Relaxed surfaces of SiSc6N4 (I4/mmm)

Miller indices refer to the conventional cell with roughly a = 3.2 Å, c = 28.6 Å. A slab's termination, or an adsorbate's site, needn't be the most stable one. Unless it was free, the lattice is the bulk crystal's, which may come from another functional.

A (001) slab (4 N, 6 Sc and 1 Si atoms), relaxed in PBEsol with the first 4 atoms held:
11
Lattice="3.1832 0 0 0 3.1832 0 0 0 27.1583" pbc="T T F"
N 0 0 12.854
Sc 1.592 1.592 13.054
Sc 0 0 15.203
N 1.592 1.592 15.153
Sc 0 0 7.475
Si 1.592 1.592 9.087
Sc 0 0 10.749
N 0 0 17.391
Sc 1.592 1.592 17.406
Sc 0 0 19.552
N 1.592 1.592 19.571

A (110) slab (20 N, 30 Sc and 5 Si atoms), relaxed in PBEsol:
55
Lattice="4.5017 0 0 -2.2509 14.3506 0 0 0 23.9035" pbc="T T F"
Si 0 0 6.978
Sc 2.251 1.606 7.31
Sc 0 12.745 7.31
N 2.251 3.741 7.461
Sc 0 3.968 7.542
N 0 6.053 7.515
N 2.251 8.297 7.515
Sc 2.251 10.382 7.542
N 0 10.61 7.461
Sc 2.251 6.094 7.566
Sc 0 8.257 7.566
Si 2.251 0 9.565
Sc 0 1.583 9.631
Sc 2.251 12.768 9.631
N 0 3.733 9.675
Sc 2.251 3.898 9.705
N 2.251 6.037 9.701
Sc 0 6.083 9.749
N 0 8.313 9.701
Sc 2.251 8.268 9.749
Sc 0 10.453 9.705
N 2.251 10.618 9.675
Si 0 0 11.952
Sc 2.251 1.611 11.952
N 2.251 3.713 11.952
Sc 0 3.896 11.952
N 0 6.028 11.952
Sc 2.251 6.073 11.952
Sc 0 8.277 11.952
N 2.251 8.322 11.952
Sc 2.251 10.455 11.952
N 0 10.638 11.952
Sc 0 12.739 11.952
N 0 3.733 14.229
Sc 2.251 3.898 14.198
N 2.251 6.037 14.202
Sc 0 6.083 14.155
N 0 8.313 14.202
Sc 2.251 8.268 14.155
Sc 0 10.453 14.198
N 2.251 10.618 14.229
Si 2.251 0 14.339
Sc 0 1.583 14.273
Sc 2.251 12.768 14.273
Sc 2.251 6.094 16.338
Sc 0 8.257 16.338
N 2.251 3.741 16.443
Sc 0 3.968 16.361
N 0 6.053 16.389
N 2.251 8.297 16.389
Sc 2.251 10.382 16.361
N 0 10.61 16.443
Sc 2.251 1.606 16.593
Sc 0 12.745 16.593
Si 0 0 16.926

A (112) slab (40 N, 60 Sc and 10 Si atoms), relaxed in PBEsol:
110
Lattice="4.5017 0 0 0 29.0521 0 0 0 26.0184" pbc="T T F"
Si 0 0.277 7.405
Sc 2.251 16.296 7.592
Sc 2.251 1.654 7.653
N 2.251 3.686 8.093
N 2.251 18.243 8.083
Sc 0 3.858 8.214
Sc 0 18.444 8.201
N 0 5.92 8.464
Sc 2.251 5.947 8.52
N 0 20.499 8.468
Sc 2.251 20.527 8.531
Sc 0 8.079 8.818
N 2.251 8.133 8.772
Sc 0 22.644 8.844
N 2.251 22.692 8.796
N 0 10.427 9.024
N 0 24.965 9.05
Sc 0 27.043 9.049
Sc 2.251 10.18 9.091
Sc 2.251 24.724 9.113
Sc 0 12.51 9.156
Si 2.251 14.126 9.22
Si 2.251 28.683 9.516
Sc 0 15.687 9.792
Sc 0 1.214 9.994
N 0 3.339 10.289
N 0 17.862 10.255
Sc 2.251 18.018 10.325
Sc 2.251 3.483 10.357
N 2.251 5.595 10.63
N 2.251 20.14 10.626
Sc 0 5.631 10.685
Sc 0 20.176 10.683
N 0 7.844 10.939
Sc 2.251 7.789 10.983
Sc 2.251 22.338 11.007
N 0 22.395 10.963
N 2.251 10.124 11.231
Sc 0 9.96 11.25
Sc 0 24.516 11.285
N 2.251 24.665 11.266
Sc 2.251 12.261 11.472
Sc 2.251 26.785 11.515
Si 0 13.789 11.759
Si 0 28.274 11.842
Sc 2.251 15.356 12.104
Sc 2.251 0.849 12.233
N 2.251 2.965 12.535
N 2.251 17.468 12.49
Sc 0 17.658 12.509
Sc 0 3.149 12.561
N 0 19.779 12.838
Sc 2.251 19.823 12.848
N 0 5.26 12.853
Sc 2.251 5.301 12.86
Sc 0 7.481 13.158
N 2.251 7.522 13.165
Sc 0 22.011 13.171
N 2.251 22.055 13.18
Sc 2.251 9.633 13.457
N 0 9.818 13.484
Sc 2.251 24.176 13.51
N 0 24.366 13.528
Sc 0 11.933 13.786
Sc 0 26.478 13.914
Si 2.251 13.56 14.176
Si 2.251 28.046 14.26
Sc 0 0.521 14.546
Sc 0 15.049 14.503
Sc 2.251 17.318 14.734
N 0 2.658 14.788
Sc 2.251 2.822 14.768
N 0 17.17 14.753
Sc 0 4.994 15.036
Sc 0 19.497 15.011
N 2.251 4.938 15.08
N 2.251 19.439 15.055
Sc 2.251 7.151 15.333
Sc 2.251 21.658 15.335
N 0 7.187 15.388
N 0 21.695 15.392
Sc 0 9.299 15.662
N 2.251 9.443 15.729
Sc 0 23.816 15.693
N 2.251 23.973 15.764
Sc 2.251 11.568 16.024
Sc 2.251 26.147 16.227
Si 0 13.152 16.502
Si 0 27.708 16.798
Sc 2.251 0.272 16.862
Sc 0 2.602 16.928
Sc 0 17.111 16.906
N 2.251 2.355 16.994
Sc 2.251 14.791 16.97
N 2.251 16.869 16.968
N 0 4.649 17.246
Sc 2.251 4.703 17.2
N 0 19.142 17.222
Sc 2.251 19.19 17.174
Sc 0 6.835 17.498
Sc 0 21.307 17.487
N 2.251 6.863 17.554
N 2.251 21.335 17.55
Sc 2.251 8.925 17.805
Sc 2.251 23.391 17.817
N 0 9.096 17.926
N 0 23.591 17.935
Sc 0 11.128 18.365
Sc 0 25.539 18.426
Si 2.251 12.505 18.614

A (114) slab (20 N, 30 Sc and 5 Si atoms), relaxed in PBEsol:
55
Lattice="4.5017 0 0 2.2509 15.0401 0 0 0 26.7949" pbc="T T F"
Sc 2.251 0.48 7.273
N 2.251 2.284 8.125
Sc 4.502 2.45 8.277
N 4.502 4.438 8.847
Sc 2.251 4.448 8.917
Si 4.502 13.452 8.893
Sc 4.502 6.499 9.534
N 2.251 6.555 9.5
Sc 2.251 14.562 9.512
Sc 2.251 8.523 10.119
N 4.502 8.779 10.081
N 4.502 1.574 10.227
Sc 2.251 1.671 10.309
Sc 4.502 10.849 10.365
N 2.251 3.742 10.927
Sc 4.502 3.771 10.989
Si 2.251 12.315 11.095
Sc 2.251 5.861 11.625
N 4.502 5.928 11.592
Sc 4.502 13.809 11.723
Sc 4.502 7.977 12.22
N 2.251 8.124 12.228
N 2.251 0.82 12.381
Sc 4.502 1.009 12.432
Sc 2.251 10.204 12.798
Sc 2.251 3.092 13.073
N 4.502 3.054 13.063
Si 4.502 11.672 13.397
N 2.251 5.249 13.732
Sc 4.502 5.211 13.722
Sc 2.251 13.139 13.997
Sc 2.251 7.294 14.363
N 4.502 7.483 14.414
N 4.502 0.179 14.567
Sc 2.251 0.326 14.575
Sc 4.502 9.534 15.072
N 2.251 2.375 15.203
Sc 4.502 2.442 15.17
Si 2.251 11.028 15.7
Sc 2.251 4.532 15.806
N 4.502 4.561 15.868
Sc 4.502 12.494 16.43
Sc 4.502 6.632 16.485
N 2.251 6.729 16.568
N 4.502 14.564 16.714
Sc 2.251 14.82 16.676
N 4.502 1.748 17.295
Sc 2.251 1.804 17.261
Sc 2.251 8.781 17.283
N 2.251 3.865 17.948
Sc 4.502 3.855 17.877
Si 4.502 9.891 17.902
Sc 2.251 5.853 18.518
N 4.502 6.019 18.67
Sc 4.502 7.823 19.522
